Relaxed structures: Fm-3m Cu(111) on P-3c1 Mg4Nb2O9(0001)

13 cells of Cu(111) on 3 of Mg4Nb2O9(0001), with [13-4] along [1-100]; the film is strained by −2.2% and −2.2% in the plane and +1.5% along its normal. The learned potential PET-MAD placed the film on the substrate, for up to three pairs of terminations. DFT then relaxed up to 6 Å on each side of the interface, with the rest of the substrate held and the rest of the film rigid, and the same atoms of each slab alone.

The interface (Cu78Mg36Nb18O81), relaxed in r2SCAN+rVV10:
213
Lattice="0 8.899 0 -7.7067 -4.4495 0 0 0 46.08" pbc="T T F"
Mg -5.14 2.964 7.032
Mg -0.002 2.964 7.032
Mg -2.571 7.414 7.032
O -5.865 -1.524 7.381
O -3.459 0.128 7.38
O -6.092 1.386 7.378
O -0.954 1.386 7.378
O -3.296 2.925 7.381
O -6.028 4.578 7.38
O -0.89 4.578 7.38
O -3.523 5.835 7.378
O -0.728 7.375 7.381
Nb -5.139 -0.003 8.195
Nb -2.571 4.447 8.195
Nb -0.002 8.896 8.195
Mg -2.57 1.481 8.766
Mg -5.139 5.93 8.766
Mg -0.001 5.93 8.766
O -6.963 -3.145 9.693
O -4.383 -1.299 9.697
O -6.643 -0.008 9.695
O -1.505 -0.008 9.695
O -4.394 1.305 9.693
O -6.952 3.15 9.697
O -1.814 3.15 9.697
O -4.074 4.442 9.695
O -1.825 5.754 9.693
Mg -2.57 -1.484 10.56
Mg -5.139 2.966 10.56
Mg -0.001 2.966 10.56
Nb -5.138 0 11.203
Nb 0 0 11.203
Nb -2.569 4.449 11.203
O -6.107 -1.422 12.015
O -3.422 -0.128 12.015
O -5.885 1.55 12.015
O -0.747 1.55 12.015
O -3.538 3.028 12.015
O -5.991 4.321 12.015
O -0.853 4.321 12.015
O -3.316 5.999 12.015
O -0.969 7.477 12.015
Mg -5.138 -2.966 12.963
Mg -2.569 1.483 12.963
Mg 0 5.933 12.963
Mg -2.569 -1.483 13.419
Mg -5.138 2.966 13.419
Mg 0 2.966 13.419
O -6.738 -3.028 14.368
O -4.391 -1.55 14.368
O -6.853 0.128 14.368
O -1.716 0.128 14.368
O -4.169 1.422 14.368
O -6.96 2.9 14.368
O -1.822 2.9 14.368
O -4.285 4.578 14.368
O -1.6 5.871 14.368
Nb -5.138 0 15.168
Nb 0 0 15.168
Nb -2.569 4.449 15.168
Mg -5.138 -2.966 15.859
Mg -2.569 1.483 15.859
Mg 0 5.933 15.859
O -5.883 -1.291 16.676
O -3.647 0 16.676
O -5.883 1.291 16.676
O -0.746 1.291 16.676
O -3.314 3.158 16.676
O -6.216 4.449 16.676
O -1.078 4.449 16.676
O -3.314 5.741 16.676
O -0.746 7.608 16.676
Mg -2.569 -1.483 17.494
Mg -5.138 2.966 17.494
Mg 0 2.966 17.494
Nb -5.138 0 18.185
Nb 0 0 18.185
Nb -2.569 4.449 18.185
O -6.96 -2.9 18.984
O -4.169 -1.422 18.984
O -6.853 -0.128 18.984
O -1.716 -0.128 18.984
O -4.391 1.55 18.984
O -6.738 3.028 18.984
O -1.6 3.028 18.984
O -4.285 4.321 18.984
O -1.822 5.999 18.984
Mg -5.138 -2.966 19.933
Mg -2.569 1.483 19.933
Mg 0 5.933 19.933
Mg -2.569 -1.483 20.389
Mg -5.138 2.966 20.389
Mg 0 2.966 20.389
O -5.885 -1.55 21.338
O -3.422 0.128 21.338
O -6.107 1.422 21.338
O -0.969 1.422 21.338
O -3.316 2.9 21.338
O -5.991 4.578 21.338
O -0.853 4.578 21.338
O -3.538 5.871 21.338
O -0.747 7.349 21.338
Nb -5.134 0.002 22.143
Nb -2.572 4.453 22.142
Nb -0.001 8.895 22.143
Mg -5.15 -2.965 22.806
Mg -7.701 1.472 22.807
Mg -2.563 1.496 22.804
O -4.391 1.302 23.627
O -6.956 3.154 23.629
O -4.069 4.447 23.625
O -6.969 -3.123 23.676
O -4.405 -1.311 23.663
O -6.649 -0.019 23.674
O -1.501 0.025 23.663
O -1.795 3.148 23.669
O -1.804 5.747 23.652
Mg -2.567 -1.48 24.58
Mg -5.137 2.969 24.557
Mg -0.002 2.974 24.652
Nb -5.133 0.007 25.137
Nb -7.702 4.45 25.137
Nb -2.573 4.453 25.132
O -3.437 -0.105 25.903
O -5.87 1.534 25.905
O -3.528 3.053 25.903
O -6.01 4.325 25.898
O -3.312 5.979 25.91
O -0.942 7.492 25.91
O -6.084 -1.333 26.12
O -0.676 1.496 26.126
O -0.921 4.301 26.063
Mg -7.699 1.492 26.45
Mg -2.582 1.494 26.455
Mg -5.125 5.92 26.458
Cu -6.279 -1.121 28.383
Cu -0.405 1.592 28.374
Cu -0.988 4.053 28.467
Cu -5.124 2.994 28.734
Cu -3.944 -1.803 28.826
Cu -2.17 -0.087 28.819
Cu -4.509 0.609 28.779
Cu -7.497 3.65 28.782
Cu -3.37 4.719 28.786
Cu -1.568 6.416 28.812
Cu -6.889 1.256 28.896
Cu -2.732 2.333 28.902
Cu -5.753 5.391 28.907
Cu -0.01 2.976 30.524
Cu -7.165 -3.852 30.822
Cu -5.368 -2.122 30.844
Cu -5.929 0.212 30.822
Cu -1.762 1.278 30.848
Cu -2.363 3.697 30.843
Cu -0.617 5.351 30.836
Cu -3.564 -0.431 30.867
Cu -4.172 1.964 30.861
Cu -6.529 2.651 30.866
Cu -4.755 4.347 30.872
Cu -2.983 6.071 30.869
Cu -1.2 7.768 30.865
Cu -6.756 -2.508 32.872
Cu -2.593 -1.489 32.932
Cu -4.965 -0.804 32.927
Cu -7.338 -0.144 32.859
Cu -0.813 0.219 32.928
Cu -3.178 0.912 32.916
Cu -5.562 1.581 32.916
Cu -1.392 2.623 32.879
Cu -3.773 3.302 32.925
Cu -6.157 3.992 32.921
Cu -2 5.013 32.93
Cu -4.381 5.703 32.916
Cu -0.222 6.712 32.912
Cu -3.966 -1.861 34.996
Cu -6.338 -1.177 34.996
Cu -2.188 -0.15 34.996
Cu -4.559 0.534 34.996
Cu -6.931 1.219 34.996
Cu -0.409 1.561 34.996
Cu -2.781 2.246 34.996
Cu -5.152 2.93 34.996
Cu -7.523 3.615 34.996
Cu -1.002 3.957 34.996
Cu -3.373 4.642 34.996
Cu -5.745 5.326 34.996
Cu -1.595 6.353 34.996
Cu -7.133 -3.922 37.053
Cu -5.355 -2.211 37.053
Cu -3.576 -0.499 37.053
Cu -5.948 0.185 37.053
Cu -1.798 1.212 37.053
Cu -4.169 1.897 37.053
Cu -6.54 2.581 37.053
Cu -0.019 2.923 37.053
Cu -2.391 3.608 37.053
Cu -4.762 4.293 37.053
Cu -0.612 5.319 37.053
Cu -2.983 6.004 37.053
Cu -1.205 7.715 37.053
Cu -6.738 -2.552 39.114
Cu -4.959 -0.841 39.114
Cu -7.331 -0.157 39.114
Cu -0.81 0.186 39.114
Cu -3.181 0.87 39.114
Cu -5.552 1.555 39.114
Cu -1.402 2.582 39.114
Cu -3.774 3.266 39.114
Cu -6.145 3.951 39.114
Cu -1.995 4.978 39.114
Cu -4.367 5.662 39.114
Cu -0.217 6.689 39.114
Cu -2.588 7.373 39.114

The strained slab of Fm-3m Cu(111) alone (Cu78), relaxed in r2SCAN+rVV10:
78
Lattice="0 8.899 0 -7.7067 -4.4495 0 0 0 24" pbc="T T F"
Cu -3.955 -1.778 6.79
Cu -6.326 -1.094 6.79
Cu -2.176 -0.067 6.79
Cu -4.548 0.618 6.79
Cu -6.919 1.302 6.79
Cu -0.398 1.645 6.79
Cu -2.769 2.329 6.79
Cu -5.14 3.014 6.79
Cu -7.512 3.698 6.79
Cu -0.991 4.04 6.79
Cu -3.362 4.725 6.79
Cu -5.733 5.41 6.79
Cu -1.583 6.436 6.79
Cu -7.128 -3.83 8.864
Cu -5.349 -2.119 8.864
Cu -3.571 -0.408 8.864
Cu -5.942 0.277 8.864
Cu -1.792 1.304 8.864
Cu -4.163 1.988 8.864
Cu -6.535 2.673 8.864
Cu -0.014 3.015 8.864
Cu -2.385 3.699 8.864
Cu -4.756 4.384 8.864
Cu -0.606 5.411 8.864
Cu -2.978 6.095 8.864
Cu -1.199 7.807 8.864
Cu -6.743 -2.475 10.944
Cu -2.593 -1.448 10.944
Cu -4.964 -0.763 10.944
Cu -7.335 -0.079 10.944
Cu -0.814 0.264 10.944
Cu -3.186 0.948 10.944
Cu -5.557 1.633 10.944
Cu -1.407 2.659 10.944
Cu -3.778 3.344 10.944
Cu -6.15 4.029 10.944
Cu -2 5.055 10.944
Cu -4.371 5.74 10.944
Cu -0.221 6.767 10.944
Cu -3.966 -1.808 13.028
Cu -6.337 -1.123 13.028
Cu -2.187 -0.096 13.028
Cu -4.559 0.588 13.028
Cu -6.93 1.273 13.028
Cu -0.409 1.615 13.028
Cu -2.78 2.3 13.028
Cu -5.151 2.984 13.028
Cu -7.523 3.669 13.028
Cu -1.002 4.011 13.028
Cu -3.373 4.696 13.028
Cu -5.744 5.38 13.028
Cu -1.595 6.407 13.028
Cu -7.133 -3.868 15.085
Cu -5.354 -2.157 15.085
Cu -3.576 -0.445 15.085
Cu -5.947 0.239 15.085
Cu -1.797 1.266 15.085
Cu -4.168 1.951 15.085
Cu -6.54 2.635 15.085
Cu -0.019 2.977 15.085
Cu -2.39 3.662 15.085
Cu -4.761 4.346 15.085
Cu -0.612 5.373 15.085
Cu -2.983 6.058 15.085
Cu -1.204 7.769 15.085
Cu -6.737 -2.498 17.146
Cu -2.587 -1.472 17.146
Cu -4.959 -0.787 17.146
Cu -7.33 -0.103 17.146
Cu -0.809 0.24 17.146
Cu -3.18 0.924 17.146
Cu -5.552 1.609 17.146
Cu -1.402 2.636 17.146
Cu -3.773 3.32 17.146
Cu -6.144 4.005 17.146
Cu -1.995 5.032 17.146
Cu -4.366 5.716 17.146
Cu -0.216 6.743 17.146
